Relaxed structures: Pnma CaMnO3(010) on Pna21 ZnGeN2(010)

1 cell of CaMnO3(010) on 1 of ZnGeN2(010), with [001] along [001]; the film is strained by +3.0% and −1.2% in the plane and −0.5% along its normal. The learned potential PET-MAD placed the film on the substrate, for up to three pairs of terminations. DFT then relaxed up to 6 Å on each side of the interface, with the rest of the substrate held and the rest of the film rigid, and the same atoms of each slab alone.

The interface (12 Ca, 12 Ge, 12 Mn, 24 N, 36 O and 12 Zn atoms), relaxed in r2SCAN+rVV10:
108
Lattice="5.1819 0 0 0 5.4392 0 0 0 53.76" pbc="T T F"
N 3.163 2.27 6.934
N 0.75 0.405 7.216
Zn 5.032 2.155 7.24
Ge 2.498 0.713 7.38
Zn 2.579 3.211 8.63
N 3.332 5.062 8.587
Ge 0.012 5.018 8.685
N 0.553 3.254 8.79
N 0.553 0.531 10.21
Zn 2.589 0.462 10.349
Ge 5.174 2.307 10.309
N 3.313 2.367 10.387
N 0.731 3.08 11.813
Ge 2.591 3.138 11.908
Zn 0.004 4.986 11.901
N 3.152 4.909 12.005
N 3.152 2.189 13.413
Ge 2.591 0.418 13.51
Zn 0.004 2.267 13.517
N 0.731 0.36 13.605
N 3.322 5.079 15.023
Zn 2.595 3.172 15.111
Ge 0 5.021 15.118
N 0.561 3.25 15.215
N 0.561 0.53 16.623
Zn 2.595 0.453 16.727
Ge 0 2.301 16.72
N 3.322 2.36 16.815
N 0.731 3.08 18.233
Ge 2.591 3.138 18.328
Zn 0.004 4.986 18.321
N 3.152 4.909 18.425
N 3.152 2.189 19.833
Ge 2.588 0.419 19.923
Zn 0.004 2.263 19.926
N 0.73 0.362 20.019
N 3.325 5.081 21.426
Zn 2.588 3.189 21.512
Ge -0.001 5.03 21.539
N 0.558 3.259 21.619
N 0.589 0.551 23.017
Zn 2.597 0.504 23.12
Ge 5.176 2.295 23.107
N 3.329 2.352 23.241
N 0.741 3.097 24.569
Ge 2.587 3.306 24.614
N 3.346 4.959 24.643
Zn 0.178 5.101 24.85
O 1.453 0.744 26.157
O 2.257 3.428 26.436
Mn 0.55 2.521 26.501
Mn 3.091 5.309 26.485
O 4.17 1.385 26.62
O 4.734 4.066 26.828
Ca 0.494 0.031 28.389
O 0.895 2.344 28.353
Ca 3.251 2.748 28.407
O 2.808 5.204 28.381
O 4.665 4.052 29.938
O 4.239 1.335 29.957
Mn 0.567 2.489 30.212
Mn 3.145 5.222 30.205
O 1.646 0.929 30.498
O 2.071 3.637 30.451
Ca 3.098 2.26 32.048
O 0.207 2.558 32.048
Ca 0.613 4.979 32.049
O 3.505 5.276 32.048
O 1.66 0.922 33.622
O 2.05 3.643 33.622
Mn 0.56 2.461 33.891
Mn 3.152 5.18 33.891
O 4.251 1.28 34.159
O 4.642 3.997 34.162
O 0.915 2.363 35.734
Ca 3.203 2.662 35.734
O 2.797 5.084 35.734
Ca 0.508 5.381 35.735
O 4.251 1.28 37.307
O 4.642 3.998 37.306
Mn 0.56 2.461 37.577
Mn 3.152 5.18 37.577
O 1.661 0.922 37.848
O 2.05 3.645 37.846
Ca 3.098 2.26 39.42
O 0.207 2.558 39.42
Ca 0.613 4.979 39.421
O 3.505 5.276 39.42
O 1.66 0.922 40.994
O 2.05 3.643 40.994
Mn 0.56 2.461 41.263
Mn 3.152 5.18 41.263
O 4.251 1.28 41.531
O 4.642 3.997 41.534
O 0.906 2.372 43.113
Ca 3.2 2.687 43.098
O 2.806 5.093 43.113
Ca 0.511 5.406 43.099
O 4.235 1.315 44.711
O 4.659 4.033 44.711
Mn 0.567 2.446 44.988
Mn 3.146 5.166 44.989
O 1.643 0.876 45.19
O 2.069 3.597 45.19
Ca 3.188 2.205 46.659
Ca 0.529 4.921 46.66
O 0.321 2.528 46.824
O 3.393 5.246 46.825

The strained slab of Pnma CaMnO3(010) alone (12 Ca, 12 Mn and 36 O atoms), relaxed in r2SCAN+rVV10:
60
Lattice="5.1819 0 0 0 5.4392 0 0 0 33.6" pbc="T T F"
O 1.695 0.986 6.578
O 2.042 3.706 6.579
Mn 0.668 2.65 6.922
Mn 3.068 5.369 6.922
O 4.295 1.256 7.049
O 4.624 3.975 7.049
Ca 0.469 0.035 8.533
Ca 3.268 2.755 8.533
O 0.963 2.421 8.665
O 2.774 5.141 8.665
O 4.243 1.368 10.201
O 4.676 4.088 10.2
Mn 0.572 2.519 10.504
Mn 3.165 5.239 10.504
O 1.66 0.96 10.777
O 2.078 3.679 10.776
Ca 3.111 2.288 12.318
O 0.22 2.586 12.319
Ca 0.626 5.007 12.319
O 3.517 5.304 12.319
O 1.673 0.95 13.893
O 2.063 3.672 13.893
Mn 0.573 2.489 14.162
Mn 3.165 5.208 14.162
O 4.264 1.309 14.43
O 4.654 4.026 14.433
O 0.927 2.391 16.005
Ca 3.216 2.69 16.004
O 2.81 5.112 16.005
Ca 0.521 5.409 16.005
O 4.264 1.308 17.578
O 4.655 4.026 17.577
Mn 0.572 2.49 17.848
Mn 3.164 5.208 17.848
O 1.673 0.951 18.119
O 2.062 3.673 18.117
Ca 3.111 2.288 19.69
O 0.22 2.586 19.691
Ca 0.626 5.007 19.691
O 3.517 5.304 19.691
O 1.673 0.95 21.265
O 2.063 3.672 21.265
Mn 0.573 2.489 21.534
Mn 3.165 5.208 21.534
O 4.264 1.309 21.802
O 4.654 4.026 21.805
O 0.919 2.4 23.383
Ca 3.213 2.716 23.369
O 2.819 5.122 23.384
Ca 0.524 5.435 23.369
O 4.248 1.343 24.982
O 4.671 4.062 24.981
Mn 0.579 2.474 25.258
Mn 3.159 5.195 25.259
O 1.656 0.904 25.461
O 2.082 3.625 25.46
Ca 3.201 2.233 26.93
Ca 0.542 4.949 26.93
O 0.333 2.556 27.095
O 3.406 5.275 27.095

The interface (12 Ca, 12 Ge, 12 Mn, 24 N, 36 O and 12 Zn atoms), relaxed in r2SCAN+rVV10:
108
Lattice="5.1819 0 0 0 5.4392 0 0 0 53.76" pbc="T T F"
N 0.705 3.039 6.961
N 3.161 4.91 7.213
Zn 5.066 4.74 7.28
Ge 2.374 3.295 7.369
N 3.169 2.18 8.585
Zn 5.179 2.222 8.641
Ge 2.58 0.425 8.69
N 0.723 0.347 8.795
N 3.314 5.092 10.219
Zn 2.585 3.19 10.347
Ge 5.177 5.018 10.326
N 0.551 3.241 10.399
N 0.561 0.53 11.818
Zn 2.595 0.453 11.922
Ge 0 2.301 11.914
N 3.322 2.36 12.009
N 0.731 3.08 13.427
Ge 2.591 3.138 13.523
Zn 0.004 4.986 13.515
N 3.152 4.909 13.619
N 3.152 2.189 15.028
Ge 2.591 0.418 15.124
Zn 0.004 2.267 15.131
N 0.731 0.36 15.219
N 3.322 5.079 16.637
Zn 2.595 3.172 16.725
Ge 0 5.021 16.732
N 0.561 3.25 16.829
N 0.561 0.53 18.238
Zn 2.595 0.453 18.341
Ge 0 2.301 18.334
N 3.322 2.36 18.429
N 0.731 3.08 19.847
Ge 2.59 3.14 19.935
Zn 5.18 4.981 19.925
N 3.15 4.909 20.026
N 3.156 2.188 21.426
Ge 2.583 0.423 21.524
N 0.725 0.346 21.628
Zn 0.004 2.244 21.551
N 3.311 5.082 23.023
Zn 2.61 3.203 23.114
Ge 5.155 4.973 23.116
N 0.61 3.24 23.263
N 0.5 0.492 24.572
Zn 2.622 0.491 24.739
Ge 0.053 2.285 24.75
N 3.392 2.407 24.711
O 1.224 2.11 26.238
O 2.085 4.647 26.21
Mn 2.931 2.972 26.443
Mn 0.346 0.131 26.517
O 4.577 4.026 26.641
O 4.063 1.285 26.869
O 0.759 0.231 28.344
Ca 0.293 2.639 28.381
O 2.62 3.013 28.358
Ca 3.031 5.358 28.396
O 4.056 1.336 29.93
O 4.477 4.064 29.921
Mn 0.381 0.175 30.198
Mn 2.957 2.901 30.183
O 1.46 1.746 30.449
O 1.88 4.467 30.479
O 0.024 0.116 32.031
Ca 2.915 0.414 32.03
O 3.321 2.837 32.031
Ca 0.43 3.134 32.031
O 1.476 1.752 33.605
O 1.866 4.469 33.605
Mn 0.376 0.213 33.874
Mn 2.968 2.933 33.874
O 4.067 1.393 34.142
O 4.458 4.116 34.145
Ca 3.019 0.012 35.717
O 0.731 0.311 35.717
Ca 0.325 2.732 35.717
O 2.614 3.029 35.717
O 4.067 1.394 37.29
O 4.458 4.115 37.289
Mn 0.376 0.213 37.56
Mn 2.968 2.933 37.56
O 1.477 1.751 37.831
O 1.866 4.468 37.829
O 0.024 0.116 39.403
Ca 2.915 0.414 39.402
O 3.321 2.837 39.403
Ca 0.43 3.134 39.403
O 1.476 1.752 40.977
O 1.866 4.469 40.977
Mn 0.376 0.213 41.246
Mn 2.968 2.933 41.246
O 4.067 1.393 41.514
O 4.458 4.116 41.517
O 0.722 0.302 43.095
Ca 0.328 2.707 43.082
O 2.623 3.02 43.096
Ca 3.016 5.426 43.081
O 4.052 1.359 44.694
O 4.475 4.08 44.693
Mn 0.383 0.228 44.97
Mn 2.962 2.947 44.971
O 1.459 1.798 45.173
O 1.885 4.516 45.173
Ca 3.004 0.469 46.642
Ca 0.345 3.192 46.642
O 0.137 0.146 46.807
O 3.209 2.867 46.807

The interface (12 Ca, 12 Ge, 12 Mn, 24 N, 36 O and 12 Zn atoms), relaxed in r2SCAN+rVV10:
108
Lattice="5.1819 0 0 0 5.4392 0 0 0 53.76" pbc="T T F"
N 3.163 2.27 6.75
N 0.75 0.405 7.032
Zn 5.032 2.155 7.056
Ge 2.498 0.713 7.196
Zn 2.579 3.211 8.446
N 3.332 5.062 8.404
Ge 0.012 5.018 8.501
N 0.553 3.254 8.607
N 0.553 0.531 10.026
Ge 5.174 2.307 10.125
Zn 2.589 0.462 10.165
N 3.313 2.367 10.203
N 0.731 3.08 11.629
Ge 2.591 3.138 11.724
Zn 0.004 4.986 11.717
N 3.152 4.909 11.821
N 3.152 2.189 13.229
Ge 2.591 0.418 13.326
Zn 0.004 2.267 13.333
N 0.731 0.36 13.421
N 3.322 5.079 14.839
Zn 2.595 3.172 14.927
Ge 0 5.021 14.934
N 0.561 3.25 15.031
N 0.561 0.53 16.439
Zn 2.595 0.453 16.543
Ge 0 2.301 16.536
N 3.322 2.36 16.631
N 0.731 3.08 18.049
Ge 2.591 3.138 18.144
Zn 0.004 4.986 18.137
N 3.152 4.909 18.241
N 3.152 2.189 19.649
Ge 2.589 0.419 19.741
Zn 0.002 2.268 19.747
N 0.73 0.367 19.833
N 3.321 5.071 21.239
Ge 5.18 5.03 21.348
Zn 2.594 3.169 21.362
N 0.555 3.257 21.427
N 0.573 0.554 22.841
Ge 0.003 2.318 22.945
Zn 2.592 0.451 22.959
N 3.328 2.321 23.088
N 0.738 3.127 24.406
Ge 2.566 3.248 24.503
N 3.201 4.92 24.534
Zn 5.161 5.004 24.511
O 2.777 2.585 26.265
O 0.48 0.231 26.399
Ca 0.278 2.576 26.621
Ca 2.81 0.155 26.659
O 4.318 4.023 27.99
Mn 0.273 0.081 28.248
O 4.043 1.314 28.176
Mn 2.911 2.821 28.276
O 1.747 4.308 28.41
O 1.451 1.602 28.497
Ca 2.829 0.299 30.131
O 3.206 2.786 30.109
Ca 0.348 3.017 30.119
O 5.154 5.407 30.126
O 1.386 1.617 31.683
O 1.776 4.335 31.683
Mn 0.286 0.078 31.953
Mn 2.878 2.798 31.953
O 3.977 1.258 32.221
O 4.368 3.981 32.224
O 0.64 0.176 33.796
Ca 0.234 2.597 33.796
O 2.523 2.894 33.795
Ca 2.929 5.316 33.795
O 3.977 1.259 35.369
O 4.368 3.98 35.368
Mn 0.285 0.078 35.638
Mn 2.878 2.798 35.638
O 1.386 1.617 35.909
O 1.775 4.333 35.908
Ca 2.824 0.279 37.481
O 3.23 2.702 37.482
Ca 0.339 2.999 37.482
O 5.115 5.42 37.481
O 1.386 1.617 39.055
O 1.776 4.335 39.055
Mn 0.286 0.078 39.325
Mn 2.878 2.798 39.325
O 3.977 1.258 39.593
O 4.368 3.981 39.596
O 0.64 0.176 41.168
Ca 0.234 2.597 41.168
O 2.523 2.894 41.167
Ca 2.929 5.316 41.167
O 3.984 1.26 42.754
O 4.361 3.981 42.751
Mn 0.289 0.086 43.013
Mn 2.874 2.807 43.013
O 1.394 1.648 43.295
O 1.772 4.367 43.292
O 5.131 0.036 44.858
O 3.216 2.757 44.858
Ca 2.809 0.285 44.954
Ca 0.354 3 44.957
O 1.492 1.652 46.553
O 1.678 4.371 46.554
Mn 0.221 0.095 46.677
Mn 2.943 2.819 46.677
O 4.004 1.2 46.976
O 4.345 3.921 46.983

The strained slab of Pnma CaMnO3(010) alone (12 Ca, 12 Mn and 36 O atoms), relaxed in r2SCAN+rVV10:
60
Lattice="5.1819 0 0 0 5.4392 0 0 0 33.6" pbc="T T F"
O 0.539 0.155 6.511
O 2.638 2.874 6.511
Ca 0.332 2.536 6.716
Ca 2.846 5.256 6.716
O 3.952 1.212 8.13
O 4.407 3.932 8.129
Mn 0.288 0.071 8.347
Mn 2.889 2.79 8.347
O 1.363 1.664 8.61
O 1.814 4.384 8.61
O 5.137 0.003 10.231
O 3.222 2.724 10.232
Ca 2.832 0.333 10.258
Ca 0.345 3.052 10.257
O 1.392 1.625 11.797
O 1.782 4.343 11.797
Mn 0.292 0.086 12.066
Mn 2.884 2.806 12.066
O 3.983 1.267 12.334
O 4.374 3.989 12.337
O 0.647 0.184 13.909
Ca 0.241 2.606 13.909
O 2.53 2.902 13.909
Ca 2.935 5.324 13.909
O 3.983 1.268 15.482
O 4.374 3.989 15.481
Mn 0.292 0.086 15.752
Mn 2.884 2.806 15.752
O 1.393 1.625 16.023
O 1.782 4.342 16.021
Ca 2.831 0.287 17.594
O 3.237 2.711 17.595
Ca 0.346 3.007 17.595
O 5.122 5.428 17.595
O 1.392 1.625 19.169
O 1.782 4.343 19.169
Mn 0.292 0.086 19.438
Mn 2.884 2.806 19.438
O 3.983 1.267 19.706
O 4.374 3.989 19.709
O 0.647 0.184 21.281
Ca 0.241 2.606 21.281
O 2.53 2.902 21.281
Ca 2.935 5.324 21.28
O 3.991 1.268 22.867
O 4.368 3.989 22.864
Mn 0.295 0.094 23.126
Mn 2.881 2.816 23.127
O 1.401 1.656 23.408
O 1.778 4.375 23.405
O 5.137 0.044 24.972
O 3.223 2.765 24.972
Ca 2.816 0.293 25.067
Ca 0.361 3.008 25.07
O 1.498 1.661 26.667
O 1.685 4.379 26.667
Mn 0.227 0.103 26.791
Mn 2.95 2.827 26.791
O 4.011 1.208 27.09
O 4.352 3.929 27.096
